Relaxed structures: Fm-3m Cu(100) on C2/m As2Te3(201)

16 cells of Cu(100) on 2 of As2Te3(201), with [01-2] along [010]; the film is strained by +2.4% and −0.7% in the plane and −1.1% along its normal. The learned potential PET-MAD placed the film on the substrate, for up to three pairs of terminations. DFT then relaxed up to 6 Å on each side of the interface, with the rest of the substrate held and the rest of the film rigid, and the same atoms of each slab alone.

The interface (As32Cu112Te48), relaxed in r2SCAN+rVV10:
192
Lattice="-8.0433 0 0 -2.0108 -12.8839 0 0 0 48" pbc="T T F"
Te -6.025 -12.171 7.232
Te -2.004 -12.171 7.232
Te -8.037 -8.785 7.79
Te -4.016 -8.785 7.79
Te -6.038 -5.152 8.49
Te -2.016 -5.152 8.49
As -8.032 -1.547 8.535
As -4.01 -1.547 8.535
As -8.045 -11.185 9.075
As -4.023 -11.185 9.075
As -6.035 -8.048 9.67
As -2.014 -8.048 9.67
As -8.04 -4.759 10.272
As -4.018 -4.759 10.272
Te -6.021 -1.137 10.278
Te -2 -1.137 10.278
Te -6.026 -10.426 10.966
Te -2.005 -10.426 10.966
Te -8.038 -7.056 11.559
Te -4.016 -7.056 11.559
Te -6.033 -3.829 12.878
Te -2.011 -3.829 12.878
Te -8.043 -0.462 13.521
Te -4.022 -0.462 13.521
As -6.032 -6.161 14.117
As -2.011 -6.161 14.117
Te -8.043 -9.829 14.262
Te -4.022 -9.829 14.262
As -8.043 -2.903 14.799
As -4.022 -2.903 14.799
As -8.043 -12.614 15.371
As -4.022 -12.614 15.371
Te -8.043 -5.688 15.908
Te -4.022 -5.688 15.908
As -6.033 -9.356 16.053
As -2.011 -9.356 16.053
Te -6.033 -2.171 16.649
Te -2.011 -2.171 16.649
Te -6.032 -11.688 17.292
Te -2.011 -11.688 17.292
Te -8.043 -8.456 18.559
Te -4.022 -8.456 18.559
Te -6.032 -5.089 19.202
Te -2.011 -5.089 19.202
As -8.043 -10.788 19.798
As -4.022 -10.788 19.798
Te -8.043 -1.572 19.943
Te -4.022 -1.572 19.943
As -6.032 -7.53 20.48
As -2.011 -7.53 20.48
As -8.043 -4.357 21.052
As -4.022 -4.357 21.052
Te -6.032 -10.315 21.589
Te -2.011 -10.315 21.589
As -6.032 -1.099 21.734
As -2.011 -1.099 21.734
Te -8.043 -6.798 22.33
Te -4.022 -6.798 22.33
Te -6.032 -3.431 22.973
Te -2.011 -3.431 22.973
Te -8.082 -0.525 24.603
Te -4.067 -0.515 24.652
Te -7.992 -9.784 24.771
Te -3.897 -9.83 24.785
Te -6.249 -6.11 25.212
Te -2.446 -5.702 26.013
As -7.947 -12.216 26.113
As -4.185 -12.299 26.199
As -5.906 -8.635 26.346
As -1.911 -8.937 26.455
As -4.707 -4.417 26.471
As -8.212 -2.603 26.476
Te -2.378 -1.927 27.773
Te -6.074 -11.156 27.996
As -0.872 -4.966 28.033
Te -7.945 -7.444 28.219
Te -6.365 -1.621 28.259
Te -1.955 -11.171 28.376
Te -3.828 -7.966 28.498
As -5.03 -4.889 28.881
Cu -3.641 -12.084 30.287
Cu -8.363 -10.47 30.307
Cu -2.778 -9.641 30.31
Cu -1.82 -7.236 30.267
Cu -6.737 -5.68 30.332
Cu -3.356 -3.956 30.288
Cu -5.789 -3.144 30.308
Cu -8.163 -2.427 30.28
Cu -2.434 -1.587 30.305
Cu -4.79 -0.759 30.343
Cu -7.233 -0.07 30.255
Cu -5.197 -8.92 30.442
Cu -1.058 -4.809 30.38
Cu -6 -11.287 30.462
Cu -4.223 -6.447 30.464
Cu -7.524 -8.097 30.551
Cu -7.665 -12.105 32.111
Cu -1.986 -11.298 32.056
Cu -4.352 -10.495 32.148
Cu -9.186 -8.894 32.13
Cu -3.47 -8.07 32.126
Cu -8.307 -6.414 32.147
Cu -2.625 -5.619 32.128
Cu -5.032 -4.79 32.108
Cu -7.421 -4.009 32.08
Cu -1.745 -3.192 32.09
Cu -4.114 -2.397 32.081
Cu -6.51 -1.608 32.103
Cu -0.835 -0.797 32.07
Cu -3.205 -0.019 32.112
Cu -6.778 -9.705 32.168
Cu -5.887 -7.226 32.164
Cu -3.605 -12.094 33.899
Cu -6.01 -11.301 33.898
Cu -8.412 -10.49 33.898
Cu -2.741 -9.687 33.891
Cu -5.124 -8.858 33.894
Cu -7.531 -8.055 33.891
Cu -1.873 -7.248 33.896
Cu -4.256 -6.426 33.88
Cu -6.652 -5.615 33.891
Cu -0.998 -4.808 33.898
Cu -3.381 -4.006 33.882
Cu -5.766 -3.213 33.877
Cu -8.148 -2.406 33.88
Cu -2.487 -1.609 33.891
Cu -4.88 -0.814 33.892
Cu -7.27 -0.004 33.884
Cu -7.648 -12.079 35.66
Cu -1.992 -11.274 35.66
Cu -4.38 -10.469 35.66
Cu -6.768 -9.664 35.66
Cu -9.156 -8.858 35.66
Cu -3.5 -8.053 35.66
Cu -5.888 -7.248 35.66
Cu -8.276 -6.443 35.66
Cu -2.621 -5.637 35.66
Cu -5.009 -4.832 35.66
Cu -7.396 -4.027 35.66
Cu -1.741 -3.222 35.66
Cu -4.129 -2.416 35.66
Cu -6.517 -1.611 35.66
Cu -0.861 -0.806 35.66
Cu -3.249 -0.001 35.66
Cu -3.626 -12.079 37.393
Cu -6.014 -11.274 37.393
Cu -8.401 -10.468 37.393
Cu -2.746 -9.663 37.393
Cu -5.134 -8.858 37.393
Cu -7.522 -8.053 37.393
Cu -1.866 -7.247 37.393
Cu -4.254 -6.442 37.393
Cu -6.642 -5.637 37.393
Cu -0.987 -4.832 37.393
Cu -3.374 -4.027 37.393
Cu -5.762 -3.221 37.393
Cu -8.15 -2.416 37.393
Cu -2.495 -1.611 37.393
Cu -4.882 -0.805 37.393
Cu -7.27 0 37.393
Cu -7.65 -12.081 39.153
Cu -1.994 -11.276 39.153
Cu -4.382 -10.47 39.153
Cu -6.77 -9.665 39.153
Cu -9.158 -8.86 39.153
Cu -3.502 -8.055 39.153
Cu -5.89 -7.25 39.153
Cu -8.278 -6.444 39.153
Cu -2.623 -5.639 39.153
Cu -5.01 -4.834 39.153
Cu -7.398 -4.029 39.153
Cu -1.743 -3.223 39.153
Cu -4.131 -2.418 39.153
Cu -6.519 -1.613 39.153
Cu -0.863 -0.807 39.153
Cu -3.251 -0.002 39.153
Cu -3.627 -12.082 40.852
Cu -6.015 -11.276 40.852
Cu -8.403 -10.471 40.852
Cu -2.747 -9.666 40.852
Cu -5.135 -8.861 40.852
Cu -7.523 -8.055 40.852
Cu -1.868 -7.25 40.852
Cu -4.256 -6.445 40.852
Cu -6.643 -5.64 40.852
Cu -0.988 -4.835 40.852
Cu -3.376 -4.029 40.852
Cu -5.764 -3.224 40.852
Cu -8.152 -2.419 40.852
Cu -2.496 -1.613 40.852
Cu -4.884 -0.808 40.852
Cu -7.272 -0.003 40.852

The strained slab of Fm-3m Cu(100) alone (Cu112), relaxed in r2SCAN+rVV10:
112
Lattice="-8.0433 0 0 -2.0108 -12.8839 0 0 0 24" pbc="T T F"
Cu -3.63 -12.076 6.723
Cu -6.018 -11.271 6.723
Cu -8.406 -10.467 6.723
Cu -2.75 -9.661 6.723
Cu -5.138 -8.856 6.723
Cu -7.526 -8.051 6.723
Cu -1.87 -7.246 6.723
Cu -4.258 -6.44 6.723
Cu -6.646 -5.635 6.723
Cu -0.991 -4.83 6.723
Cu -3.378 -4.024 6.722
Cu -5.766 -3.219 6.722
Cu -8.154 -2.415 6.723
Cu -2.498 -1.608 6.722
Cu -4.886 -0.803 6.723
Cu -7.275 0.001 6.723
Cu -5.263 -12.882 8.439
Cu -7.652 -12.077 8.439
Cu -1.996 -11.272 8.439
Cu -4.384 -10.466 8.439
Cu -6.772 -9.661 8.439
Cu -9.159 -8.856 8.439
Cu -3.504 -8.05 8.439
Cu -5.892 -7.245 8.439
Cu -8.28 -6.44 8.439
Cu -2.624 -5.635 8.439
Cu -5.012 -4.829 8.438
Cu -7.4 -4.024 8.439
Cu -1.745 -3.219 8.439
Cu -4.132 -2.414 8.438
Cu -6.52 -1.609 8.439
Cu -0.865 -0.804 8.438
Cu -9.285 -12.882 10.223
Cu -3.63 -12.077 10.223
Cu -6.017 -11.272 10.223
Cu -8.405 -10.466 10.223
Cu -2.75 -9.661 10.223
Cu -5.138 -8.856 10.223
Cu -7.526 -8.05 10.223
Cu -1.87 -7.245 10.223
Cu -4.258 -6.44 10.223
Cu -6.646 -5.635 10.223
Cu -0.991 -4.829 10.223
Cu -3.378 -4.024 10.223
Cu -5.766 -3.219 10.223
Cu -8.154 -2.414 10.223
Cu -2.498 -1.608 10.223
Cu -4.886 -0.803 10.223
Cu -5.263 -12.882 12.002
Cu -7.651 -12.077 12.002
Cu -1.996 -11.271 12.002
Cu -4.383 -10.466 12.002
Cu -6.771 -9.661 12.002
Cu -9.159 -8.856 12.002
Cu -3.504 -8.05 12.002
Cu -5.892 -7.245 12.002
Cu -8.279 -6.44 12.002
Cu -2.624 -5.635 12.002
Cu -5.012 -4.829 12.002
Cu -7.4 -4.024 12.002
Cu -1.744 -3.219 12.002
Cu -4.132 -2.414 12.002
Cu -6.52 -1.608 12.002
Cu -0.865 -0.803 12.002
Cu -9.284 -12.882 13.735
Cu -3.629 -12.076 13.735
Cu -6.017 -11.271 13.735
Cu -8.405 -10.466 13.735
Cu -2.749 -9.661 13.735
Cu -5.137 -8.855 13.735
Cu -7.525 -8.05 13.735
Cu -1.87 -7.245 13.735
Cu -4.257 -6.439 13.735
Cu -6.645 -5.634 13.735
Cu -0.99 -4.829 13.735
Cu -3.378 -4.024 13.735
Cu -5.766 -3.219 13.735
Cu -8.153 -2.413 13.735
Cu -2.498 -1.608 13.735
Cu -4.886 -0.803 13.735
Cu -7.653 -12.078 15.495
Cu -1.998 -11.273 15.495
Cu -4.385 -10.468 15.495
Cu -6.773 -9.662 15.495
Cu -9.161 -8.857 15.495
Cu -3.506 -8.052 15.495
Cu -5.894 -7.247 15.495
Cu -8.281 -6.441 15.495
Cu -2.626 -5.636 15.495
Cu -5.014 -4.831 15.495
Cu -7.402 -4.026 15.495
Cu -1.746 -3.221 15.495
Cu -4.134 -2.415 15.495
Cu -6.522 -1.61 15.495
Cu -0.867 -0.805 15.495
Cu -3.254 0 15.495
Cu -3.63 -12.079 17.193
Cu -6.018 -11.274 17.193
Cu -8.406 -10.469 17.193
Cu -2.751 -9.663 17.193
Cu -5.139 -8.858 17.193
Cu -7.526 -8.053 17.193
Cu -1.871 -7.247 17.193
Cu -4.259 -6.442 17.193
Cu -6.647 -5.637 17.193
Cu -0.991 -4.832 17.193
Cu -3.379 -4.027 17.193
Cu -5.767 -3.221 17.193
Cu -8.155 -2.416 17.193
Cu -2.499 -1.611 17.193
Cu -4.887 -0.805 17.193
Cu -7.275 0 17.193
